Relaxed structures: R3c BiAlO3(11-20) on Pm-3m Na3OCl(110)

2 cells of BiAlO3(11-20) on 3 of Na3OCl(110), with [2-201] along [1-11]; the film is strained by +1.5% and +0.4% in the plane and −0.4% along its normal. The learned potential PET-MAD placed the film on the substrate, for up to three pairs of terminations. DFT then relaxed up to 6 Å on each side of the interface, with the rest of the substrate held and the rest of the film rigid, and the same atoms of each slab alone.

The interface (28 Al, 28 Bi, 18 Cl, 54 Na and 102 O atoms), relaxed in r2SCAN+rVV10:
230
Lattice="4.4327 6.2688 0 -8.8654 6.2688 0 0 0 51.2" pbc="T T F"
Na -2.212 1.95 6.625
Na -6.645 8.219 6.625
Na -2.212 8.219 6.625
Na -4.428 5.987 7.472
Na 0.005 5.987 7.472
Na -4.428 12.255 7.472
O -6.646 6.33 7.641
O -2.213 6.33 7.641
O 2.22 6.33 7.641
Cl -4.43 3.15 7.667
Cl 0.003 3.15 7.667
Cl -4.429 9.419 7.667
Na -2.213 4.523 8.992
Na 2.22 4.523 8.992
Na -2.213 10.792 8.992
Na -6.651 7.558 9.476
Na -2.218 7.558 9.476
Na 2.214 7.558 9.476
O -2.215 3.117 10.751
Na -4.43 3.158 10.756
Na 0.003 3.158 10.756
Cl -4.435 6.247 10.848
Cl -0.003 6.247 10.848
O -6.647 9.385 10.751
Na -4.43 9.427 10.756
O -2.215 9.385 10.751
Cl -4.435 12.516 10.848
Na -2.216 1.567 12.347
Na -6.649 4.702 12.347
Na -2.216 4.702 12.347
Na 2.216 4.702 12.347
Na -6.649 7.836 12.347
Na -2.216 7.836 12.347
Na 0 0 13.915
Cl -4.433 3.134 13.915
Cl 0 3.134 13.915
O -6.649 6.269 13.915
Na -4.433 6.269 13.915
O -2.216 6.269 13.915
Na 0 6.269 13.915
O 2.216 6.269 13.915
Cl -4.433 9.403 13.915
Na -2.216 1.567 15.482
Na -6.649 4.702 15.482
Na -2.216 4.702 15.482
Na 2.216 4.702 15.482
Na -6.649 7.836 15.482
Na -2.216 7.836 15.482
Cl 0 0 17.049
Na -4.433 3.134 17.049
O -2.216 3.134 17.049
Na 0 3.134 17.049
O 2.216 3.134 17.049
Cl -4.433 6.269 17.049
Cl 0 6.269 17.049
Na -4.433 9.403 17.049
O -2.216 9.403 17.049
Na -2.216 1.567 18.616
Na -6.649 4.702 18.616
Na -2.216 4.702 18.616
Na 2.216 4.702 18.616
Na -6.649 7.836 18.616
Na -2.216 7.836 18.616
Na -4.427 6.226 20.042
Na 0.033 0.266 20.13
O -6.616 6.285 20.104
Cl -4.228 9.293 20.078
Cl -0.075 3.132 20.152
Cl -0.088 9.396 20.207
O -2.255 6.202 20.257
Na 0.002 6.257 20.309
O 2.263 6.264 20.252
Na -2.259 10.845 21.422
Na 2.867 4.537 21.577
Na -2.34 4.406 21.672
Na -6.553 7.72 21.794
Na -2.515 7.503 22.105
Na 2.232 7.423 22.257
Cl -8.465 6.041 22.922
Na 0.353 3.436 23.029
Cl -0.254 6.115 23.046
Cl -4.522 5.644 23.141
O -6.409 9.422 23.165
O -1.725 2.894 23.791
Na -5.162 8.101 24.343
Na -2.16 10.735 24.378
O -2.882 8.56 24.585
Na -5.5 10.816 24.69
Na -2.306 5.179 24.794
Na -0.677 7.943 24.909
Bi -1.255 2.354 25.733
O 3.467 6.51 25.983
O 1.193 7.974 26.077
O -5.323 9.211 26.314
O -3.176 11.158 26.269
O -0.869 6.143 26.399
O -0.822 9.724 26.429
Bi -3.149 8.968 26.655
Bi 1.241 5.944 27.152
Al -8.576 6.109 27.174
O -2.71 4.1 27.271
Al -3.88 2.759 27.444
O -7.29 7.296 27.39
Bi -5.603 5.374 27.453
Al -1.729 5.452 27.748
Al -6.206 8.639 27.687
O 1.843 3.604 28.644
O 1.452 7.577 28.55
O 3.846 6.13 28.742
O -2.593 6.637 28.706
O -2.609 10.919 28.743
O -0.382 5.069 28.822
O -5.001 8.104 28.864
O -0.376 9.337 28.974
O -0.406 2.336 29.848
O -4.768 5.505 29.836
Al 2.7 7.174 29.939
Al 0.534 3.992 29.998
Al -3.905 7.201 29.996
Bi -0.858 7.211 30.135
Al -1.667 10.243 30.126
Bi -5.31 10.371 30.091
Bi -7.583 7.187 30.154
Bi -3.075 4.09 30.257
O 1.833 5.519 30.39
O -2.601 8.639 30.387
O 1.833 2.979 31.221
O -2.611 1.872 31.319
O -2.599 6.127 31.283
O -7.001 4.98 31.401
O 4.069 6.51 31.444
O -4.79 3.441 31.509
O -0.375 4.574 31.572
O -4.793 7.721 31.59
O -0.376 7.064 32.549
O -4.808 10.198 32.549
Bi -0.855 2.424 32.746
Bi -5.287 5.558 32.746
Al -1.643 5.545 32.755
Bi 1.362 5.56 32.76
Al -6.076 8.679 32.755
Bi -3.071 8.694 32.76
Al 0.573 8.679 32.753
Al -3.86 11.814 32.753
O -2.594 3.93 32.959
O -7.026 7.065 32.959
O 1.842 7.744 33.935
O -2.591 10.878 33.935
O 1.828 3.413 34.017
O -2.604 6.548 34.017
O -0.388 4.979 34.155
O 4.057 6.175 34.239
O -4.821 8.113 34.155
O -0.375 9.309 34.239
O -0.376 2.362 35.213
O -4.808 5.496 35.213
Bi -3.071 3.993 35.424
Al 0.573 3.978 35.417
Bi -7.503 7.127 35.424
Al -3.86 7.112 35.417
Bi -0.855 7.126 35.411
Al 2.789 7.112 35.419
Al -1.643 10.246 35.419
Bi -5.287 10.26 35.411
O 1.839 5.497 35.623
O -2.594 8.632 35.623
O 1.842 3.042 36.599
O -2.591 6.177 36.599
O -2.604 1.846 36.681
O -7.037 4.981 36.681
O -0.388 0.277 36.819
O -4.821 3.411 36.819
O -0.375 4.608 36.903
O -4.808 7.742 36.903
O -0.376 7.064 37.877
O -4.808 10.198 37.877
Bi -0.855 2.424 38.075
Al -1.643 5.545 38.083
Bi -5.287 5.558 38.075
Bi 1.362 5.56 38.088
Al -6.076 8.679 38.083
Bi -3.071 8.694 38.088
Al 0.573 8.679 38.081
Al -3.86 11.814 38.081
O -2.594 3.93 38.287
O -7.026 7.065 38.287
O 1.829 3.446 39.339
O -2.604 6.581 39.339
O 1.842 7.744 39.263
O -2.591 10.878 39.263
O -0.364 5.008 39.489
O -4.797 8.142 39.489
O 4.04 6.149 39.601
O -0.393 9.283 39.601
O -0.416 2.4 40.448
O -4.849 5.535 40.448
Bi -3.08 3.984 40.724
Bi -7.513 7.118 40.724
Bi -0.886 7.085 40.701
Bi -5.319 10.219 40.701
Al 0.537 3.947 40.773
Al -3.896 7.081 40.773
Al 2.798 7.215 40.826
Al -1.634 10.35 40.826
O 1.91 5.535 41.111
O -2.523 8.669 41.111
O 1.777 2.991 41.894
O -2.656 6.125 41.894
O 1.681 8.203 41.926
O -2.752 11.338 41.926
O -0.355 0.52 42.233
O -4.788 3.655 42.233
O -0.346 4.627 42.215
O -4.779 7.762 42.215
Al 0.445 8.66 43.167
Al -3.987 11.795 43.167
O -0.683 7.31 43.3
O -5.115 10.445 43.3
Bi 1.15 5.73 43.353
Bi -3.283 8.864 43.353
Al -2.03 6.169 43.6
Al -6.463 9.304 43.6
Bi -1.035 2.976 44.042
Bi -5.468 6.11 44.042
O 1.186 3.96 44.476
O -3.246 7.094 44.476
O -3.04 2.477 44.589
O -1.598 4.843 44.613
O -7.473 5.611 44.589
O -6.031 7.977 44.613

The strained slab of R3c BiAlO3(11-20) alone (28 Al, 28 Bi and 84 O atoms), relaxed in r2SCAN+rVV10:
140
Lattice="4.4327 6.2688 0 -8.8654 6.2688 0 0 0 33.6" pbc="T T F"
Bi -1.745 2.75 7.265
O 0.981 7.935 7.732
O -0.782 1.073 7.856
O -0.66 5.671 8.044
O -3.188 11.47 8.045
O -5.351 9.657 8.209
O -0.792 9.853 8.288
Bi 1.333 5.91 8.73
Bi -3.289 9.376 8.664
Al -8.567 6.466 8.897
O -2.516 3.812 9.046
Bi -5.602 5.498 9.07
Al 0.457 8.942 9.205
Al -1.633 5.324 9.432
O -7.182 7.429 9.361
Al -6.143 8.807 9.477
O 1.38 7.503 10.227
O -2.526 6.569 10.326
O -2.598 10.714 10.369
O 1.868 3.673 10.479
O 3.868 6.209 10.461
O -4.75 8.284 10.474
O -0.371 5.054 10.619
O -0.343 9.259 10.786
O -4.793 5.543 11.447
O -0.398 2.358 11.611
Al 2.681 7.223 11.615
Al -3.847 7.219 11.684
Al 0.553 4.013 11.765
Bi -0.789 7.135 11.817
Al -1.643 10.196 11.834
Bi -7.551 7.265 11.929
Bi -5.269 10.517 11.861
Bi -3.065 4.108 11.984
O -2.549 8.587 12.125
O 1.844 5.589 12.159
O -2.615 1.912 13.018
O 1.823 3.021 12.989
O -2.627 6.108 12.995
O -6.991 4.969 13.088
O 4.09 6.505 13.173
O -4.771 3.511 13.255
O -0.368 4.595 13.318
O -4.799 7.742 13.27
O -0.365 7.078 14.272
O -4.798 10.212 14.272
Bi -0.844 2.438 14.47
Bi -5.277 5.572 14.47
Al -1.633 5.559 14.478
Bi 1.372 5.574 14.483
Al -6.066 8.693 14.478
Bi -3.06 8.709 14.483
Al 0.583 8.694 14.477
Al -3.849 11.828 14.477
O -2.583 3.944 14.682
O -7.016 7.079 14.682
O 1.839 3.427 15.74
O -2.594 6.562 15.74
O 1.852 7.758 15.658
O -2.581 10.893 15.658
O -0.378 4.993 15.878
O -4.81 8.127 15.878
O 4.068 6.189 15.962
O -0.365 9.323 15.962
O -0.365 2.376 16.936
O -4.798 5.511 16.936
Bi -3.06 4.007 17.147
Al 0.583 3.992 17.141
Bi -7.493 7.141 17.147
Al -3.849 7.126 17.141
Bi -0.844 7.14 17.134
Al 2.8 7.126 17.142
Bi -5.277 10.274 17.134
Al -1.633 10.261 17.142
O 1.849 5.512 17.346
O -2.583 8.646 17.346
O 1.852 3.056 18.322
O -2.581 6.191 18.322
O -2.594 1.86 18.404
O -7.027 4.995 18.404
O -0.378 0.291 18.542
O -4.81 3.425 18.542
O -0.365 4.622 18.626
O -4.798 7.756 18.626
O -0.365 7.078 19.6
O -4.798 10.212 19.6
Bi -0.844 2.438 19.798
Bi -5.277 5.572 19.798
Al -1.633 5.559 19.806
Bi 1.372 5.574 19.811
Al -6.066 8.693 19.806
Bi -3.06 8.709 19.811
Al 0.583 8.694 19.805
Al -3.849 11.828 19.805
O -2.583 3.944 20.01
O -7.016 7.079 20.01
O 1.852 7.758 20.986
O -2.581 10.893 20.986
O 1.839 3.46 21.062
O -2.594 6.595 21.062
O -0.354 5.022 21.212
O -4.787 8.156 21.212
O 4.05 6.163 21.325
O -0.383 9.297 21.325
O -0.405 2.414 22.171
O -4.838 5.549 22.171
Bi -3.07 3.998 22.447
Bi -7.502 7.133 22.447
Bi -0.876 7.099 22.424
Bi -5.309 10.233 22.424
Al 0.547 3.961 22.496
Al -3.885 7.095 22.496
Al 2.809 7.229 22.549
Al -1.624 10.364 22.549
O 1.92 5.549 22.834
O -2.512 8.683 22.834
O -2.742 1.948 23.649
O 1.787 3.005 23.617
O -7.174 5.083 23.649
O -2.646 6.139 23.617
O -0.336 4.641 23.938
O -4.768 7.776 23.938
O -0.345 0.534 23.956
O -4.778 3.669 23.956
Al 0.456 8.674 24.89
Al -3.977 11.809 24.89
O -0.672 7.324 25.023
O -5.105 10.459 25.023
Bi 1.16 5.744 25.076
Bi -3.272 8.879 25.076
Al -2.02 6.183 25.323
Al -6.453 9.318 25.323
Bi -1.025 2.99 25.765
Bi -5.457 6.124 25.765
O 1.197 3.974 26.199
O -3.236 7.108 26.199
O -3.03 2.491 26.312
O -1.588 4.857 26.336
O -7.462 5.625 26.312
O -6.02 7.991 26.336

The interface (28 Al, 28 Bi, 18 Cl, 54 Na and 102 O atoms), relaxed in r2SCAN+rVV10:
230
Lattice="4.4327 6.2688 0 -8.8654 6.2688 0 0 0 51.2" pbc="T T F"
Na -2.212 1.95 6.604
Na -6.645 8.219 6.604
Na -2.212 8.219 6.604
Na -4.428 5.987 7.45
Na 0.005 5.987 7.45
Na -4.428 12.255 7.45
Cl -4.43 3.15 7.646
Cl 0.003 3.15 7.646
O -6.646 6.33 7.62
O -2.213 6.33 7.62
O 2.22 6.33 7.62
Cl -4.429 9.419 7.646
Na -2.213 4.523 8.971
Na 2.22 4.523 8.971
Na -2.213 10.792 8.971
Na -6.651 7.558 9.455
Na -2.218 7.558 9.455
Na 2.214 7.558 9.455
O -2.215 3.117 10.73
Na -4.43 3.158 10.735
Na 0.003 3.158 10.735
O -6.647 9.385 10.73
Na -4.43 9.427 10.735
O -2.215 9.385 10.73
Cl -4.435 6.247 10.827
Cl -0.003 6.247 10.827
Cl -4.435 12.516 10.827
Na -2.216 1.567 12.326
Na -6.649 4.702 12.326
Na -2.216 4.702 12.326
Na 2.216 4.702 12.326
Na -6.649 7.836 12.326
Na -2.216 7.836 12.326
Na 0 0 13.894
Cl -4.433 3.134 13.894
Cl 0 3.134 13.894
O -6.649 6.269 13.894
Na -4.433 6.269 13.894
O -2.216 6.269 13.894
Na 0 6.269 13.894
O 2.216 6.269 13.894
Cl -4.433 9.403 13.894
Na -2.216 1.567 15.461
Na -6.649 4.702 15.461
Na -2.216 4.702 15.461
Na 2.216 4.702 15.461
Na -6.649 7.836 15.461
Na -2.216 7.836 15.461
Cl 0 0 17.028
Na -4.433 3.134 17.028
O -2.216 3.134 17.028
Na 0 3.134 17.028
O 2.216 3.134 17.028
Cl -4.433 6.269 17.028
Cl 0 6.269 17.028
Na -4.433 9.403 17.028
O -2.216 9.403 17.028
Na -2.216 1.567 18.595
Na -6.649 4.702 18.595
Na -2.216 4.702 18.595
Na 2.216 4.702 18.595
Na -6.649 7.836 18.595
Na -2.216 7.836 18.595
Cl -0.059 3.038 20.027
Na -0.017 6.495 20.099
Cl -4.443 9.371 20.133
O -6.623 6.245 20.162
O 2.175 6.248 20.17
O -2.205 6.275 20.214
Na -4.406 6.356 20.154
Cl -0.018 9.395 20.187
Na -4.445 12.369 20.193
Na 1.762 4.507 21.473
Na -2.017 4.537 21.639
Na -6.835 7.811 21.691
Na 2.272 7.76 21.84
Na -6.317 4.84 21.881
Na -2.152 7.72 21.969
Na -4.511 9.508 22.932
Cl -4.332 12.354 22.996
O 2.098 3.159 23.212
Cl -0.076 6.265 23.177
Cl -4.527 6.69 23.294
O -2.172 3.167 23.387
O -2.101 9.535 23.503
Na -0.117 2.648 23.835
Na 0.215 8.912 23.866
Na 2.204 5.141 24.094
Na -2.617 5.054 24.551
Na -6.642 7.917 24.761
Bi -2.173 9.996 25.478
O -4.581 4.167 25.722
O 0.142 1.27 25.914
O -2.095 7.917 26.005
O 1.986 5.136 26.249
O -2.584 5.454 26.847
Bi 2.702 7.166 26.917
O -6.708 8.884 26.963
Bi 0.179 4.239 27.217
Bi -4.053 6.971 27.163
Al -3.721 4.05 27.366
Al -7.796 7.543 27.447
Al -1.2 7.45 27.467
Al -5.822 10.394 27.527
O -0.004 8.686 27.664
O -4.832 11.939 27.669
O -0.334 6.113 28.334
O -0.197 2.098 28.431
O -4.607 5.221 28.432
O -2.569 7.711 28.619
O -4.7 9.42 28.569
O -2.464 3.542 28.744
O 1.732 4.538 28.733
O -6.908 6.618 28.675
O 1.927 7.273 29.649
O -2.475 10.427 29.816
Al -1.227 2.526 29.898
Al -5.664 5.632 29.863
Al -3.435 8.819 29.885
Bi -4.187 11.818 29.92
Bi -2.13 5.498 29.978
Al 0.963 5.672 29.96
Bi 0.22 8.73 29.977
Bi -6.424 8.671 30.053
O -0.345 4.198 30.22
O -4.709 7.289 30.163
O -0.271 6.644 31.052
O -4.712 9.723 31.134
O -0.285 1.558 31.187
O -4.668 4.697 31.178
O -2.482 3.116 31.317
O -6.891 6.314 31.294
O 1.937 5.047 31.417
O -2.491 8.173 31.399
O -2.486 5.719 32.381
O -6.919 8.853 32.381
Al -3.435 4.103 32.585
Bi 0.209 4.088 32.592
Al -7.868 7.238 32.585
Bi -4.224 7.223 32.592
Al -1.219 7.238 32.587
Bi 2.425 7.224 32.578
Al -5.651 10.372 32.587
Bi -2.008 10.359 32.578
O -0.268 8.852 32.791
O -4.701 11.987 32.791
O -0.271 1.904 33.767
O -4.704 5.039 33.767
O -0.258 6.235 33.849
O -4.69 9.369 33.849
O 1.959 4.67 33.987
O -2.474 7.804 33.987
O -2.487 3.473 34.071
O -6.919 6.608 34.071
O 1.946 7.286 35.045
O -2.486 10.421 35.045
Bi -2.007 5.657 35.242
Al 0.998 5.67 35.249
Bi -6.44 8.791 35.242
Al -3.435 8.805 35.249
Al -1.219 2.536 35.251
Al -5.651 5.671 35.251
Bi 0.209 8.79 35.256
Bi -4.224 11.924 35.256
O -0.268 4.151 35.455
O -4.701 7.285 35.455
O -0.271 6.606 36.431
O -4.704 9.74 36.431
O -0.258 1.533 36.513
O -4.69 4.668 36.513
O -2.474 3.102 36.651
O 1.946 5.041 36.735
O -6.907 6.237 36.651
O -2.487 8.175 36.735
O -2.486 5.719 37.709
O -6.919 8.853 37.709
Al -3.435 4.103 37.913
Bi 0.209 4.088 37.92
Al -7.868 7.238 37.913
Bi -4.224 7.223 37.92
Al -1.219 7.238 37.915
Bi 2.425 7.224 37.907
Al -5.651 10.372 37.915
Bi -2.008 10.359 37.907
O -0.268 8.852 38.119
O -4.701 11.987 38.119
O -0.271 1.904 39.095
O -4.704 5.039 39.095
O -0.252 6.3 39.203
O -4.685 9.434 39.203
O 1.957 4.689 39.297
O -2.475 7.823 39.297
O -2.506 3.47 39.421
O -6.939 6.604 39.421
O 1.928 7.276 40.295
O -2.505 10.411 40.295
Bi -1.985 5.589 40.545
Bi 0.177 8.643 40.46
Bi -6.418 8.723 40.545
Bi -4.255 11.778 40.46
Al -1.222 2.526 40.588
Al 1.01 5.625 40.623
Al -5.655 5.66 40.588
Al -3.423 8.759 40.623
O -0.269 4.146 40.755
O -4.702 7.281 40.755
O -0.349 1.399 41.766
O -4.782 4.534 41.766
O -0.213 6.587 41.822
O -4.646 9.722 41.822
O 2.052 5.148 42.047
O -2.381 8.282 42.047
O -2.399 2.983 42.068
O -6.832 6.117 42.068
O -2.511 5.594 42.835
O -6.944 8.729 42.835
Al -3.509 4.055 43.006
Al -7.941 7.19 43.006
Al -1.172 7.415 43.087
Al -5.605 10.549 43.087
Bi 2.586 7.193 43.35
Bi -1.847 10.327 43.35
O -0.138 8.85 43.439
O -4.571 11.985 43.439
Bi 0.497 3.852 43.708
Bi -3.936 6.987 43.708
O -0.051 1.831 44.334
O -4.484 4.965 44.334
O 2.308 4.319 44.593
O -2.125 7.453 44.593

The strained slab of R3c BiAlO3(11-20) alone (28 Al, 28 Bi and 84 O atoms), relaxed in r2SCAN+rVV10:
140
Lattice="4.4327 6.2688 0 -8.8654 6.2688 0 0 0 32" pbc="T T F"
O 0.1 1.171 6.662
O -4.336 4.317 6.665
O 2.148 4.984 6.941
O -2.28 8.117 6.94
Bi 2.732 6.998 7.572
Bi -1.705 10.134 7.572
O -2.33 5.711 7.814
O -6.765 8.848 7.81
Bi 0.367 4.085 7.918
Bi -4.062 7.211 7.918
Al -3.365 4.281 8.157
Al -1.286 7.186 8.249
Al -7.794 7.42 8.154
Al -5.721 10.317 8.248
O -0.287 8.721 8.428
O -4.722 11.848 8.429
O -0.137 1.991 9.216
O -4.567 5.129 9.219
O -0.147 6.102 9.162
O -4.584 9.232 9.166
O -2.403 3.432 9.412
O -6.835 6.568 9.41
O 1.887 4.505 9.512
O -2.543 7.641 9.512
O 1.96 7.269 10.497
O -2.473 10.403 10.493
Al -1.187 2.481 10.624
Al -5.621 5.616 10.626
Al 1.008 5.649 10.67
Bi 0.25 8.714 10.694
Al -3.424 8.783 10.669
Bi -4.183 11.849 10.691
Bi -2.039 5.488 10.796
Bi -6.469 8.623 10.795
O -0.275 4.139 10.955
O -4.707 7.272 10.958
O -0.293 6.603 11.816
O -4.725 9.739 11.817
O -0.257 1.549 11.959
O -2.456 3.168 12.041
O -4.69 4.682 11.959
O -6.889 6.301 12.041
O 1.938 5.051 12.192
O -2.494 8.186 12.192
O -2.478 5.709 13.135
O -6.911 8.844 13.135
Al -3.427 4.094 13.34
Bi 0.217 4.079 13.346
Al -7.859 7.228 13.34
Bi -4.216 7.213 13.346
Al -1.21 7.228 13.342
Bi 2.434 7.215 13.333
Bi -1.999 10.349 13.333
Al -5.643 10.363 13.342
O -0.26 8.843 13.545
O -4.693 11.977 13.545
O -0.263 1.895 14.521
O -4.695 5.029 14.521
O -0.249 6.225 14.604
O -4.682 9.36 14.604
O 1.967 4.66 14.742
O -2.466 7.794 14.742
O -2.478 3.464 14.825
O -6.911 6.598 14.825
O 1.955 7.277 15.799
O -2.478 10.411 15.799
Al -1.21 2.527 16.006
Bi -1.999 5.647 15.997
Al -5.643 5.661 16.006
Al 1.006 5.661 16.004
Bi -6.432 8.782 15.997
Al -3.427 8.795 16.004
Bi 0.217 8.78 16.01
Bi -4.215 11.915 16.01
O -0.26 4.141 16.209
O -4.693 7.276 16.209
O -0.262 6.596 17.185
O -4.695 9.731 17.185
O -0.249 1.524 17.268
O -4.682 4.658 17.268
O -2.466 3.093 17.405
O -6.898 6.227 17.405
O 1.955 5.031 17.489
O -2.478 8.165 17.489
O -2.478 5.709 18.463
O -6.911 8.844 18.463
Al -3.427 4.094 18.668
Bi 0.217 4.079 18.674
Al -7.859 7.228 18.668
Bi -4.216 7.213 18.674
Al -1.21 7.228 18.67
Bi 2.434 7.215 18.661
Bi -1.999 10.349 18.661
Al -5.643 10.363 18.67
O -0.26 8.843 18.873
O -4.693 11.977 18.873
O -0.263 1.895 19.849
O -4.695 5.029 19.849
O -0.243 6.291 19.957
O -4.676 9.425 19.957
O 1.966 4.679 20.052
O -2.467 7.813 20.052
O -2.497 3.461 20.176
O -6.93 6.595 20.176
O 1.936 7.267 21.05
O -2.496 10.401 21.05
Bi 0.186 8.634 21.215
Bi -4.247 11.768 21.215
Al -1.214 2.516 21.343
Bi -1.977 5.579 21.299
Al -5.646 5.651 21.343
Bi -6.409 8.713 21.299
Al 1.019 5.615 21.378
Al -3.414 8.749 21.378
O -0.26 4.137 21.51
O -4.693 7.271 21.51
O -0.34 1.39 22.521
O -4.773 4.524 22.521
O -0.204 6.578 22.576
O -4.637 9.712 22.576
O -2.39 2.974 22.823
O 2.06 5.138 22.801
O -6.823 6.108 22.823
O -2.373 8.272 22.801
O -2.502 5.585 23.59
O -6.935 8.719 23.59
Al -3.5 4.046 23.761
Al -7.933 7.18 23.761
Al -1.163 7.405 23.842
Al -5.596 10.54 23.842
Bi 2.594 7.183 24.105
Bi -1.838 10.318 24.105
O -0.129 8.841 24.194
O -4.562 11.975 24.194
Bi 0.505 3.843 24.462
Bi -3.927 6.977 24.462
O -0.042 1.822 25.089
O -4.475 4.956 25.089
O 2.316 4.309 25.347
O -2.116 7.444 25.347

The interface (28 Al, 28 Bi, 18 Cl, 54 Na and 102 O atoms), relaxed in r2SCAN+rVV10:
230
Lattice="4.4327 6.2688 0 -8.8654 6.2688 0 0 0 51.2" pbc="T T F"
Na -2.212 1.95 6.669
Na -6.645 8.219 6.669
Na -2.212 8.219 6.669
Na -4.428 5.987 7.516
Na 0.005 5.987 7.516
Na -4.428 12.255 7.516
Cl -4.43 3.15 7.711
Cl 0.003 3.15 7.711
O -6.646 6.33 7.685
O -2.213 6.33 7.685
O 2.22 6.33 7.685
Cl -4.429 9.419 7.711
Na -2.213 4.523 9.036
Na 2.22 4.523 9.036
Na -2.213 10.792 9.036
Na -6.651 7.558 9.52
Na -2.218 7.558 9.52
Na 2.214 7.558 9.52
O -2.215 3.117 10.794
Na -4.43 3.158 10.8
Na 0.003 3.158 10.8
O -6.647 9.385 10.794
Na -4.43 9.427 10.8
O -2.215 9.385 10.794
Cl -4.435 6.247 10.892
Cl -0.003 6.247 10.892
Cl -4.435 12.516 10.892
Na -2.216 1.567 12.391
Na -6.649 4.702 12.391
Na -2.216 4.702 12.391
Na 2.216 4.702 12.391
Na -6.649 7.836 12.391
Na -2.216 7.836 12.391
Na 0 0 13.959
Cl -4.433 3.134 13.959
Cl 0 3.134 13.959
O -6.649 6.269 13.959
Na -4.433 6.269 13.959
O -2.216 6.269 13.959
Na 0 6.269 13.959
O 2.216 6.269 13.959
Cl -4.433 9.403 13.959
Na -2.216 1.567 15.526
Na -6.649 4.702 15.526
Na -2.216 4.702 15.526
Na 2.216 4.702 15.526
Na -6.649 7.836 15.526
Na -2.216 7.836 15.526
Cl 0 0 17.093
Na -4.433 3.134 17.093
O -2.216 3.134 17.093
Na 0 3.134 17.093
O 2.216 3.134 17.093
Cl -4.433 6.269 17.093
Cl 0 6.269 17.093
Na -4.433 9.403 17.093
O -2.216 9.403 17.093
Na -2.216 1.567 18.66
Na -6.649 4.702 18.66
Na -2.216 4.702 18.66
Na 2.216 4.702 18.66
Na -6.649 7.836 18.66
Na -2.216 7.836 18.66
Na 0.012 0.034 20.133
Cl -4.419 9.455 20.099
Na -4.449 6.178 20.157
O -6.65 6.267 20.19
O -2.237 6.272 20.237
O 2.213 6.291 20.248
Cl -4.369 3.09 20.341
Cl -0.125 3.136 20.317
Na -0.021 6.213 20.33
Na -2.489 8.005 21.594
Na -2.123 1.585 21.838
Na 2.331 4.717 21.789
Na -6.635 4.758 21.835
Na -6.547 7.819 21.821
Na -2.366 4.858 22.002
Cl 0.1 0.235 23.041
Cl -4.483 6.396 23.032
Na -0.099 8.684 23.342
O -6.563 9.435 23.285
O -2.197 9.37 23.338
Na 0.073 3.08 23.383
Cl -0.103 5.982 23.372
Na -4.41 9.353 23.528
O -2.399 3.197 23.63
Na -5.589 4.556 24.745
Na -2.344 7.338 24.652
Na 1.853 4.482 24.938
O 0.391 2.669 25.725
Bi -2.534 3.406 25.667
Bi -8.195 6.867 25.749
O 3.239 5.987 25.81
O -0.047 8.848 25.786
O -3.199 5.495 25.92
O -2.677 8.51 26.512
Al -1.168 9.193 27.136
O 1.381 4.684 27.209
Bi -4.465 9.205 27.325
O -5.373 4.634 27.433
Al -4.073 5.791 27.415
Al 0.477 3.003 27.495
Al 2.768 6.067 27.52
Bi -0.352 5.964 27.626
O -0.36 1.219 27.679
O -4.867 7.261 28.232
O -0.758 3.921 28.425
O 1.486 6.844 28.535
O -0.726 8.273 28.595
O -5.188 11.278 28.642
O 1.658 2.409 28.729
O -2.999 5.425 28.783
O -3.069 9.707 28.813
O -7.362 6.186 29.785
Al -6.081 7.599 29.817
O -2.987 3.043 29.924
Al -1.744 4.441 29.914
O -0.704 6.104 29.917
Al 0.592 7.716 29.908
Bi -0.224 1.271 29.995
Bi 1.963 4.329 30.03
Bi -4.705 4.449 30.044
Bi -2.507 7.698 29.965
Al -3.877 10.849 29.967
O -5.183 9.233 30.275
O -5.149 6.647 31.148
O -0.775 8.546 31.149
O -0.733 3.588 31.232
O 3.735 5.482 31.164
O -7.389 8.294 31.334
O -2.937 5.143 31.365
O 1.46 7.01 31.405
O -2.936 10.192 31.451
O 1.473 4.597 32.405
O -2.96 7.731 32.405
Bi -2.481 2.967 32.603
Al 0.524 2.981 32.609
Bi -6.914 6.102 32.603
Al -3.909 6.115 32.609
Bi -0.265 6.1 32.616
Al 2.74 6.115 32.611
Bi -4.698 9.235 32.616
Al -1.692 9.25 32.611
O -0.742 1.461 32.815
O -5.175 4.596 32.815
O -0.745 3.916 33.791
O -5.177 7.051 33.791
O -0.731 8.247 33.873
O -5.164 11.381 33.873
O 1.485 6.682 34.011
O -2.948 9.816 34.011
O 1.472 2.351 34.095
O -2.96 5.485 34.095
O -2.96 3.03 35.069
O -7.393 6.164 35.069
Bi -0.265 1.399 35.28
Bi -4.698 4.533 35.28
Al -1.692 4.548 35.275
Bi 1.952 4.535 35.267
Al -6.125 7.683 35.275
Bi -2.481 7.669 35.267
Al 0.524 7.683 35.274
Al -3.909 10.817 35.274
O -0.742 6.163 35.479
O -5.175 9.297 35.479
O -0.731 3.545 36.537
O 3.688 5.484 36.455
O -5.164 6.68 36.537
O -0.745 8.618 36.455
O -2.948 5.114 36.675
O -7.381 8.249 36.675
O 1.473 7.053 36.759
O -2.96 10.187 36.759
O 1.473 4.597 37.733
O -2.96 7.731 37.733
Bi -2.481 2.967 37.931
Al 0.524 2.981 37.938
Bi -6.914 6.102 37.931
Al -3.909 6.115 37.938
Bi -0.265 6.1 37.944
Al 2.74 6.115 37.939
Bi -4.698 9.235 37.944
Al -1.692 9.25 37.939
O -0.742 1.461 38.143
O -5.175 4.596 38.143
O -0.745 3.916 39.119
O -5.177 7.051 39.119
O 1.444 6.68 39.348
O -0.749 8.334 39.252
O -2.989 9.814 39.348
O -5.181 11.468 39.252
O 1.482 2.357 39.41
O -2.951 5.491 39.41
O -2.927 2.956 40.276
O -7.359 6.091 40.276
Bi -0.31 1.176 40.435
Bi -4.743 4.31 40.435
Bi 1.919 4.444 40.576
Al -1.68 4.515 40.628
Al -6.113 7.65 40.628
Bi -2.514 7.579 40.576
Al 0.569 7.604 40.723
Al -3.863 10.738 40.723
O -0.792 6.189 40.86
O -5.224 9.324 40.86
O -3.095 4.833 41.873
O 3.844 5.57 41.854
O -7.527 7.968 41.873
O -0.589 8.704 41.854
O -0.819 3.607 42.069
O -5.251 6.742 42.069
O 1.616 7.158 42.203
O -2.817 10.292 42.203
O 1.663 4.19 42.837
O -2.77 7.324 42.837
Al 0.593 2.75 43.124
Al -3.84 5.884 43.124
Al 2.917 6.392 43.191
Al -1.516 9.526 43.191
Bi -2.53 3.102 43.336
Bi -6.963 6.236 43.336
O -0.76 1.691 43.713
O -5.192 4.825 43.713
Bi -0.993 6.603 43.812
Bi -5.426 9.737 43.812
O -2.584 5.272 44.377
O -7.017 8.407 44.377
O 3.207 5.38 44.592
O -1.226 8.514 44.592
